Relaxed structures: amorphous Si46B33H21 at 2.183 g/cm³

A learned potential made each cell by melting and quenching, and DFT then relaxed it at 0 K.

A cell of the glass, at a fixed density (B38H24Si53), relaxed in r2SCAN+rVV10:
115
Lattice="11.3526 0 0 0 11.3526 0 0 0 11.3526" pbc="T T T"
Si 0.016 7.208 0.045
H 6.04 7.51 0.027
B 6.564 6.455 0.112
B 8.169 3.522 0.247
Si 8.604 0.605 0.293
H 8.777 2.417 0.311
Si 0.982 11.307 0.349
H 3.733 2.234 0.376
Si 5.016 11.347 0.409
H 2.639 5.902 0.551
B 8.309 6.407 0.599
B 5.762 4.978 0.666
Si 9.395 8.248 0.858
H 0.988 3.373 1.007
H 4.642 4.984 1.05
H 6.812 9.044 1.109
Si 4.151 8.914 1.296
B 6.985 3.974 1.45
B 8.565 4.807 1.404
Si 2.96 11.024 1.535
B 7.054 5.717 1.602
H 0.999 8.881 1.633
B 5.988 9.751 1.627
Si 10.473 0.181 1.688
Si 6.799 0.325 1.741
Si 2.591 5.974 2.006
Si 0.288 6.289 2.189
B 11.35 8.536 2.189
H 6.719 3.24 2.334
B 9.975 9.684 2.401
H 6.841 6.49 2.551
B 3.412 7.643 2.697
Si 9.857 4.976 2.912
Si 2.375 1.547 3.047
Si 3.115 3.969 3.099
H 8.454 1.671 3.274
H 2.557 8.254 3.31
B 7.43 1.052 3.448
B 5.813 9.732 3.374
B 3.151 11.007 3.641
Si 11.3 1.341 3.663
B 11.122 9.498 3.705
H 6.896 9.211 3.768
Si 4.891 7.931 3.97
Si 5.203 4.145 4.11
Si 6.371 6.092 4.149
B 9.426 9.796 4.099
Si 0.349 7.593 4.161
Si 7.631 10.643 4.336
Si 11.008 3.6 4.439
B 4.666 10.484 4.37
Si 1.275 10.733 4.424
Si 6.107 2.048 4.456
Si 8.632 5.89 4.743
Si 4.056 1.104 5.001
Si 1.815 4.281 4.983
Si 9.597 8.008 5.08
Si 9.855 0.229 5.398
Si 1.776 6.531 5.699
Si 3.716 7.667 5.969
B 4.657 10.857 6.135
Si 3.031 2.808 6.312
Si 9.647 4.344 6.288
Si 6.673 10.217 6.405
Si 5.071 4.107 6.55
Si 8.895 2.134 6.725
Si 6.627 2.406 6.699
Si 5.379 6.364 6.809
Si 1.25 10.486 6.82
Si 10.6 8.725 7.014
B 10.583 10.703 7.062
Si 3.483 9.641 7.185
H 11.333 3.407 7.545
Si 5.688 0.546 7.6
Si 6.668 8.168 7.571
Si 0.785 7.162 7.731
H 2.481 5.051 7.993
Si 10.193 5.914 8.024
B 2.302 2.448 8.087
B 0.212 0.061 8.356
Si 9.503 0.564 8.372
B 0.737 3.156 8.437
Si 8.77 7.782 8.535
B 2.185 4.115 8.683
B 1.047 1.48 8.866
H 4.601 3.194 9.002
H 7.988 3.737 9.006
Si 5.004 9.092 8.957
H 3.376 0.377 9.272
B 3.455 3.014 9.285
H 7.804 6.652 9.33
B 2.756 1.394 9.423
H 5.43 5.308 9.439
Si 6.189 11.015 9.679
Si 1.514 8.099 9.835
B 8.287 11.17 9.827
B 0.899 4.16 9.887
Si 0.277 10.046 9.87
B 0.211 2.555 10.004
B 7.715 4.226 10.06
H 10.404 2.366 10.241
Si 10.729 5.346 10.213
Si 9.328 9.448 10.182
B 6.21 5.138 10.322
B 7.754 5.957 10.337
B 2.604 4.09 10.371
H 4.022 6.573 10.51
Si 3.728 8.014 10.512
B 1.469 1.512 10.616
H 3.249 4.981 10.768
B 2.943 2.446 10.86
H 5.864 2.612 10.894
B 9.002 4.965 11.049
B 1.368 3.149 11.238
B 6.465 3.601 11.151

A cell of the glass, at a fixed density (B39H25Si54), relaxed in r2SCAN+rVV10:
118
Lattice="11.4305 0 0 0 11.4305 0 0 0 11.4305" pbc="T T T"
H 11.269 1.359 0.23
Si 11.339 10.177 0.231
Si 8.176 1.31 0.3
Si 3.01 5.021 0.324
Si 5.834 1.348 0.524
Si 7.522 5.191 0.508
Si 7.867 8.922 0.46
B 0.903 3.62 0.636
Si 5.597 9.615 0.608
B 3.864 8.427 0.7
Si 0.224 7.778 0.805
H 2.737 1.9 0.863
Si 5.232 5.058 0.986
B 0.168 2.138 1.074
Si 3.171 10.374 1.061
B 10.575 3.521 1.237
B 1.844 2.436 1.456
Si 0.322 5.312 1.726
B 2.066 4.126 1.842
Si 5.293 3.023 2.038
Si 4.382 7.015 2.078
Si 1.116 10.954 2.112
Si 4.952 11.397 2.205
Si 9.2 8.696 2.454
Si 8.837 1.431 2.567
B 0.896 1.523 2.572
B 10.637 2.355 2.735
B 10.217 4.21 2.746
Si 8.403 5.085 2.697
B 11.182 8.237 2.736
Si 6.327 9.998 3.211
B 2.026 2.935 3.253
Si 7.244 3.055 3.262
B 1.698 4.844 3.352
Si 8.537 10.71 3.382
B 0.638 9.622 3.488
Si 2.638 6.599 3.64
B 11.389 4.974 3.813
Si 5.825 7.829 3.821
Si 3.91 2.666 3.866
Si 8.112 7.181 3.861
B 1.1 7.976 3.904
B 0.542 2.225 4.11
Si 10.868 6.813 4.127
B 10.703 3.495 4.317
H 4.283 4.016 4.447
H 6.689 0.781 4.551
B 0.98 3.864 4.645
B 0.322 10.587 4.929
H 4.176 10.305 4.957
B 1.305 9.215 5.083
Si 7.136 4.28 5.184
Si 4.181 7.098 5.335
Si 9.797 10.613 5.32
B 4.452 1.469 5.381
B 5.993 0.713 5.515
Si 1.128 0.876 5.498
H 2.398 9.348 5.513
B 0.386 7.803 5.621
Si 9.617 8.182 5.739
B 4.468 11.049 5.84
Si 9.371 3.926 5.858
H 6.989 9.97 6.117
B 11.399 9.432 6.186
B 3.08 0.87 6.271
H 6.278 3.167 6.367
H 0.897 7.043 6.385
H 3.759 8.047 6.383
B 5.667 2.11 6.488
Si 5.604 5.69 6.487
H 7.246 6.517 6.505
B 6.205 10.765 6.537
H 9.029 2.725 6.681
Si 1.039 4.03 6.716
H 3.629 3.368 6.83
B 4.011 2.249 6.903
B 6.682 0.907 7.091
H 6.751 8.383 7.062
H 7.875 1.271 7.243
Si 9.56 0.523 7.284
Si 0.219 1.799 7.404
B 6.77 7.225 7.398
B 3.342 10.959 7.364
Si 10.592 5.143 7.514
H 2.427 10.212 7.48
B 4.874 10.189 7.494
H 4.825 9.034 7.706
Si 8.677 8.056 7.885
B 3.337 1.147 8.042
B 5.25 1.508 8.182
H 2.765 8.069 8.189
Si 11.265 9.591 8.172
B 6.071 11.234 8.227
Si 2.521 4.898 8.438
Si 4.893 5.064 8.618
H 8.059 5.483 8.553
Si 11.12 7.251 8.604
Si 9.069 10.244 8.725
B 4.424 11.389 8.715
B 7.612 6.58 8.783
B 5.848 6.82 8.79
Si 1.991 7.093 9
H 5.591 2.188 9.09
H 6.827 10.878 9.093
Si 1.68 1.451 9.166
H 5.598 3.942 9.264
H 5.378 7.806 9.284
Si 10.537 4.43 9.746
H 2.398 9.882 9.849
Si 1.14 10.68 9.791
Si 1.35 3.605 10.085
Si 10.383 6.621 10.677
Si 8.107 7.004 10.66
Si 4.489 11.292 10.741
H 4.397 8.321 11.014
Si 9.124 10.7 11.014
Si 9.057 3.453 11.278
Si 2.352 7.269 11.339

A cell of the glass, at a fixed density (B38H24Si53), relaxed in r2SCAN+rVV10:
115
Lattice="11.3526 0 0 0 11.3526 0 0 0 11.3526" pbc="T T T"
Si 7.329 2.392 0.146
B 8.068 10.081 0.147
B 4.995 6.475 0.379
Si 0.209 7.715 0.362
Si 1.478 0.122 0.479
Si 0.136 2.094 0.469
H 3.225 2.948 0.574
B 1.964 6.68 0.558
B 3.331 4.135 0.65
Si 8.427 5.376 0.747
Si 9.34 1.478 0.862
B 7.43 8.644 1.044
Si 4.889 0.361 1.095
Si 3.585 7.813 1.113
B 4.862 4.89 1.18
B 1.962 5.055 1.276
H 0.928 4.524 1.549
Si 3.225 10.089 1.485
Si 6.657 4.028 1.573
H 6.388 8.947 1.615
Si 8.853 10.709 1.876
B 10.367 7.767 2.024
B 8.563 7.992 2.123
B 3.433 4.82 2.244
B 4.455 6.272 2.195
B 2.632 6.38 2.214
B 9.271 6.373 2.243
H 1.508 2.506 2.414
H 0.294 11.082 2.748
H 9.809 2.261 2.872
B 9.633 9.142 2.949
H 0.307 5.783 3.054
H 6.912 6.303 3.055
Si 5.446 1.12 3.215
H 3.451 4.105 3.199
B 10.731 6.48 3.2
H 2.066 6.823 3.152
B 7.955 6.848 3.299
B 0.997 2.141 3.434
Si 7.134 10.781 3.533
B 0.337 0.521 3.637
B 10.632 1.981 3.689
Si 6.702 3.063 3.725
B 10.948 8.179 3.655
B 8.152 8.525 3.754
Si 3.579 9.532 3.827
H 0.738 8.633 3.858
B 9.233 5.902 3.966
Si 5.232 6.573 4.034
H 11.275 4.423 4.266
H 9.057 4.782 4.332
Si 5.821 8.806 4.27
Si 3.696 0.346 4.467
B 1.809 0.917 4.502
B 0.067 3.294 4.544
B 9.622 8.672 4.719
H 9.494 11.187 4.665
B 10.398 0.672 4.821
B 10.267 7.024 4.806
B 8.539 7.255 4.916
Si 1.95 2.815 5.09
Si 2.066 8.281 5.232
B 0.558 0.005 5.337
Si 5.794 4.572 5.309
Si 3.253 6.364 5.252
B 10.189 2.335 5.35
Si 8.064 0.219 5.521
Si 8.222 2.545 5.479
H 9.808 9.407 5.627
H 0.67 10.215 5.65
H 10.965 6.589 5.761
Si 3.564 4.173 5.857
H 7.906 7.067 5.914
B 1.331 1.266 6.264
B 0.267 2.755 6.269
B 10.965 1.118 6.398
Si 5.766 9.464 6.464
Si 4.433 0.034 6.613
Si 7.149 3.666 7.216
H 10.451 0.684 7.382
Si 7.769 10.247 7.403
Si 1.492 8 7.506
Si 10.978 6.257 7.567
Si 3.437 6.64 7.611
Si 5.489 1.895 7.698
Si 0.585 4.064 7.741
H 9.804 8.554 7.749
Si 2.44 0.536 7.752
Si 5.443 7.772 7.973
Si 2.864 4.359 8.053
Si 8.798 5.586 8.082
B 8.899 8.972 8.427
Si 1.627 9.921 8.833
Si 6.442 0.147 8.864
Si 3.541 2.297 8.923
Si 7.574 7.404 8.897
Si 8.126 2.96 9.401
Si 5.493 9.411 9.6
Si 11.143 3.047 9.722
Si 9.68 1.147 9.782
H 3.389 7.364 9.799
H 4.845 4.687 9.936
Si 9.427 10.131 9.989
Si 9.534 4.701 10.143
H 1.739 4.894 10.077
Si 3.461 10.17 10.252
H 10.76 7.046 10.631
Si 0.256 9.827 10.682
B 3.424 6.695 10.78
B 7.008 8.964 10.823
Si 3.384 1.088 10.864
B 4.244 5.132 10.87
B 2.459 5.254 10.959
Si 6.77 0.189 11.156
Si 6.893 6.939 11.192

A cell of the glass, at a fixed density (B39H25Si55), relaxed in r2SCAN+rVV10:
119
Lattice="11.4848 0 0 0 11.4848 0 0 0 11.4848" pbc="T T T"
Si 4.462 7.371 0.104
B 9.547 3.413 0.24
H 0.959 7.911 0.249
B 7.825 3.036 0.281
B 9.797 5.147 0.311
B 8.26 5.932 0.426
Si 6.654 4.678 0.54
Si 4.34 5.07 0.552
H 7.439 2.004 0.726
H 10.342 2.639 0.667
Si 9.679 9.303 0.744
H 5.339 2.191 0.819
H 10.722 5.693 0.81
H 2.845 10.26 0.823
Si 6.508 10.318 0.92
Si 2.308 1.745 0.961
H 8.137 6.964 1.009
Si 9.893 0.18 1.056
B 8.578 4.38 1.318
Si 1.048 4.628 1.607
Si 5.082 8.763 1.852
Si 0.514 0.671 2.051
Si 3.138 3.712 2.05
Si 11.222 8.926 2.409
Si 8.064 11.234 2.447
Si 0.601 6.687 2.662
H 4.652 0.675 2.9
H 6.508 3.074 2.911
Si 6.867 7.78 2.999
Si 0.139 2.771 3.078
Si 8.801 9.071 3.121
Si 9.047 4.744 3.224
B 0.397 10.664 3.397
Si 2.837 6.962 3.516
B 5.33 0.956 3.844
B 10.538 6.016 3.779
Si 3.679 9.08 3.759
B 7.104 0.737 3.851
B 6.436 2.351 3.856
Si 6.947 5.683 3.996
Si 3.719 3.603 4.227
H 6.2 10.171 4.245
Si 4.63 5.675 4.404
Si 9.627 2.73 4.494
Si 11.072 0.635 4.597
Si 1.852 10.284 4.744
Si 9.665 7.482 4.841
B 7.829 1.937 4.869
B 5.022 2.327 4.898
Si 1.54 3.379 4.855
Si 5.758 8.739 4.86
B 6.073 11.245 4.872
Si 0.241 5.308 5.235
B 7.606 0.31 5.505
B 4.759 0.722 5.535
B 6.547 2.944 5.533
H 8.507 11.018 5.644
Si 2.086 6.727 5.696
H 6.676 4.087 5.826
Si 7.8 6.502 5.953
Si 2.869 0.473 6.104
Si 1.016 8.689 6.271
B 10.598 8.176 6.432
B 6.16 0.297 6.536
B 7.275 1.698 6.542
Si 10.416 3.699 6.484
B 5.529 1.948 6.564
Si 4.106 5.997 6.685
Si 6.869 8.433 6.852
Si 10.853 1.019 7.041
Si 1.897 2.509 6.97
Si 10.898 6.366 7.325
H 6.015 11.023 7.446
H 7.938 2.006 7.486
H 4.981 2.374 7.535
Si 8.877 5.088 7.461
H 3.445 10.922 7.456
Si 9.139 8.942 7.558
B 0.07 2.65 7.788
Si 3.072 4.356 7.975
Si 5.055 7.65 8.097
B 1.781 8.967 8.058
H 0.492 11.194 8.067
Si 9.343 11.157 8.186
B 2.866 10.279 8.371
Si 1.297 5.833 8.705
B 3.405 8.63 8.733
B 1.179 10.448 8.759
H 8.894 8.246 8.859
H 10.959 8.555 9.225
B 8.423 4.631 9.345
B 1.927 7.733 9.349
Si 0.097 3.863 9.381
B 0.595 8.918 9.384
Si 7.422 11.015 9.471
H 8.959 2.052 9.578
H 6.195 3.301 9.622
B 2.37 11.111 9.85
H 2.503 0.809 9.914
H 9.636 6.862 9.938
B 3.682 9.95 9.88
H 4.913 10.165 9.932
Si 6.261 7.222 10.075
B 8.685 3.097 10.238
Si 3.625 3.798 10.207
B 7.104 3.807 10.206
B 9.903 4.32 10.256
Si 9.283 0.498 10.356
B 7.385 5.618 10.357
B 9.124 5.883 10.377
B 3.139 8.376 10.5
B 0.977 10.241 10.486
Si 5.567 0.046 10.672
Si 7.697 9.065 10.794
B 1.446 8.56 10.869
Si 1.473 3.457 11.121
H 0.148 10.847 11.071
B 2.543 9.923 11.201
Si 4.302 1.83 11.288

A cell of the glass, at a fixed density (B39H25Si54), relaxed in r2SCAN+rVV10:
118
Lattice="11.4305 0 0 0 11.4305 0 0 0 11.4305" pbc="T T T"
Si 9.452 10.052 0.023
B 5.133 0.221 0.178
Si 7.453 2.64 0.205
Si 7.52 6.704 0.341
Si 7.084 0.376 0.477
Si 1.308 9.041 0.504
Si 1.682 11.391 0.932
Si 2.67 3.531 1.17
Si 10.79 0.182 1.4
Si 2.983 7.376 1.476
B 4.73 8.343 1.578
Si 10.236 2.443 1.671
Si 8.441 8.69 1.654
Si 3.935 11.37 1.763
Si 10.718 5.831 1.967
Si 6.379 5.6 2.075
Si 6.47 3.226 2.239
Si 0.583 3.89 2.299
Si 0.279 7.931 2.366
Si 4.239 2.244 2.493
Si 7.596 10.747 2.461
B 4.88 6.878 2.583
B 4.02 9.552 2.644
H 7.648 5.84 3.093
B 5.325 8.461 3.167
Si 8.598 2.899 3.316
B 2.002 7.551 3.315
H 6.445 8.798 3.282
B 3.321 6.458 3.42
Si 9.752 10.99 3.393
H 3.071 5.308 3.523
H 6.538 11.023 3.492
Si 9.079 5.182 3.599
Si 9.898 8.681 3.581
H 1.054 6.845 3.744
B 2.536 9.147 3.689
H 1.788 10.027 3.981
H 1.949 0.641 4.289
B 4.609 7.271 4.284
B 4.159 9.006 4.31
B 3.842 2.389 4.435
H 6.98 7.547 4.441
H 4.916 4.66 4.518
Si 0.942 4.183 4.58
B 2.993 7.773 4.694
Si 9.409 1.312 4.873
H 6.297 2.045 4.969
H 4.311 11.424 5.002
B 2.435 1.419 5.058
H 5.216 6.721 5.128
B 4.408 3.841 5.206
B 2.663 3.542 5.266
B 8.832 6.102 5.337
B 9.31 7.821 5.315
B 7.632 7.364 5.387
B 5.244 2.292 5.461
B 4.028 1.07 5.594
Si 4.939 10.083 5.73
H 0.192 10.199 5.731
B 1.493 2.383 5.973
H 6.56 5.162 6.053
Si 0.499 5.825 6.113
Si 11.001 2.094 6.305
B 10.156 6.622 6.313
B 7.41 5.912 6.362
Si 1.948 7.596 6.393
B 8.2 8.696 6.394
Si 7.062 10.33 6.535
Si 8.004 0.932 6.666
B 3.609 4.312 6.693
B 5.079 3.401 6.811
Si 0.196 9.187 6.837
H 7.252 2.185 6.865
B 9.84 8.255 6.948
H 2.418 10.264 6.945
B 2.851 1.531 6.986
B 4.684 1.7 7.043
B 9.002 5.451 6.975
B 7.035 7.509 7.038
B 2.217 3.328 7.1
H 3.591 5.451 7.052
H 6.048 3.851 7.317
H 5.906 7.841 7.274
Si 9.925 3.782 7.528
Si 3.634 9.702 7.594
H 2.401 0.727 7.739
H 5.389 1.007 7.707
B 3.726 2.942 7.784
B 9.569 6.815 7.947
H 6.577 10.207 7.936
B 8.398 8.067 8.048
Si 0.812 4.379 8.118
B 7.861 6.326 8.053
Si 11.056 0.866 8.461
Si 2.894 7.553 8.604
Si 8.804 0.438 8.845
H 10.485 6.454 8.776
Si 0.653 10.245 8.833
H 3.692 3.156 8.956
H 8.237 8.734 9.023
Si 8.485 2.689 9.094
Si 6.674 5.658 9.597
Si 4.596 10.861 9.599
Si 1.28 6.045 9.708
Si 0.341 2.662 9.793
Si 6.304 3.294 9.782
Si 4.649 6.77 9.937
Si 2.613 9.585 9.927
B 10.857 6.835 10.006
Si 4.446 1.649 10.336
Si 11.032 8.818 10.337
B 7.943 10.76 10.307
B 6.292 10.325 10.567
Si 2.178 1.896 10.999
Si 9.791 3.439 11.016
Si 2.966 5.612 11.341
Si 9.712 5.799 11.3
Si 5.716 8.494 11.298

A cell of the glass, at a fixed density (B38H24Si53), relaxed in r2SCAN+rVV10:
115
Lattice="11.3526 0 0 0 11.3526 0 0 0 11.3526" pbc="T T T"
B 7.988 8.195 0.129
Si 4.864 11.262 0.319
B 1.949 4.625 0.408
Si 7.307 2.574 0.46
B 7.971 6.447 0.602
B 6.44 7.394 0.572
H 2.809 2.356 0.714
B 0.832 5.994 0.671
B 2.62 6.263 0.677
Si 7.056 0.352 0.81
Si 0.993 9.551 1.133
Si 5.831 4.262 1.208
Si 8.432 9.85 1.215
Si 11.032 1.698 1.436
Si 3.6 1.389 1.523
Si 3.553 4.64 1.731
Si 9.152 3.081 1.827
Si 1.236 3.487 1.972
Si 1.515 7.407 2.039
Si 10.5 10.717 2.046
Si 8.743 5.539 2.246
Si 5.301 7.647 2.176
Si 11.115 5.464 2.322
B 3.559 6.649 2.289
Si 4.744 9.857 2.278
Si 2.606 10.829 2.293
H 4.292 2.047 2.651
Si 6.955 10.599 2.9
Si 6.81 4.239 3.407
B 2.544 4.034 3.566
B 3.601 5.523 3.709
B 0.811 4.504 3.848
B 0.806 6.441 3.833
B 2.58 6.964 3.799
Si 8.399 2.515 3.911
H 5.245 1.094 4.146
H 2.879 3.057 4.152
Si 10.824 9.99 4.208
Si 6.418 7.499 4.284
Si 1.722 10.411 4.346
Si 8.661 6.717 4.392
Si 8.182 0.275 4.575
B 2.105 5.469 4.58
Si 10.776 7.722 4.582
Si 5.344 5.497 4.846
Si 3.027 8.561 4.952
Si 5.23 9.399 4.961
B 5.368 1.094 5.33
B 9.401 3.23 5.422
Si 11.309 3.41 5.43
H 4.042 3.156 5.501
B 9.54 10.549 5.6
H 7.033 3.096 5.717
H 8.833 9.604 5.892
B 6.87 0.559 5.987
Si 8.989 5.041 6.014
B 4.628 2.366 6.165
B 5.446 10.957 6.232
Si 2.178 0.088 6.305
B 6.473 2.285 6.352
H 9.115 2.666 6.442
B 4.088 0.694 6.491
Si 1.911 5.143 6.538
H 2.278 3.703 6.69
Si 11.301 7.946 6.826
H 7.794 5.04 6.919
Si 2.023 9.096 7.047
Si 0.621 1.658 7.095
Si 11.022 5.63 7.124
Si 10.228 0.096 7.218
Si 5.055 4.968 7.266
B 7.569 1.146 7.397
B 5.387 3.056 7.545
B 6.665 11.005 7.483
H 8.816 1.141 7.568
B 4.142 1.876 7.74
H 10.23 8.514 7.693
H 7.182 9.979 7.762
H 3.074 2.292 8.041
H 6.072 7.914 8.02
B 5.01 0.313 8.062
H 8.684 6.403 8.111
B 6.831 2.445 8.202
Si 3.172 5.585 8.492
H 7.571 3.326 8.621
H 4.474 10.712 8.676
B 6.621 0.811 8.808
H 6.101 5.015 8.786
B 5.346 1.997 8.959
B 6.564 7.548 9.05
B 8.085 6.629 9.101
H 8.597 9.084 9.079
Si 10.372 2.944 9.151
Si 1.835 1.682 9.302
Si 0.134 4.947 9.266
Si 2.561 8.976 9.336
B 6.544 5.883 9.53
Si 10.401 10.782 9.539
B 8.062 8.245 9.713
H 7.125 0.376 9.792
Si 2.191 3.963 9.869
Si 3.324 11.133 9.854
H 4.993 2.345 10.049
Si 8.515 3.602 10.201
Si 0.439 8.999 10.247
H 9.066 10.701 10.18
Si 3.523 7.055 10.318
B 7.987 5.493 10.435
B 5.545 7.019 10.429
Si 11.277 1.336 10.524
B 6.512 8.501 10.527
H 5.984 9.567 10.499
Si 10.995 6.8 10.598
B 8.978 6.982 10.607
B 6.448 5.745 11.308
